Relaxed surfaces of Sn2Te2Se (R-3m)

Miller indices refer to the conventional cell with roughly a = 4.2 Å, c = 30.5 Å. A slab's termination, or an adsorbate's site, needn't be the most stable one. Unless it was free, the lattice is the bulk crystal's, which may come from another functional.

A (0001) slab (2 Se, 4 Sn and 4 Te atoms), relaxed in r2SCAN+rVV10:
10
Lattice="4.1711 0 0 -2.0856 3.6123 0 0 0 31.0096" pbc="T T F"
Te 0 0 7.137
Sn 2.086 1.204 8.8
Se 0 2.408 10.561
Sn 0 0 12.303
Te 2.086 1.204 13.977
Te 0 2.408 17.032
Sn 0 0 18.706
Se 2.086 1.204 20.448
Sn 0 2.408 22.21
Te 0 0 23.873
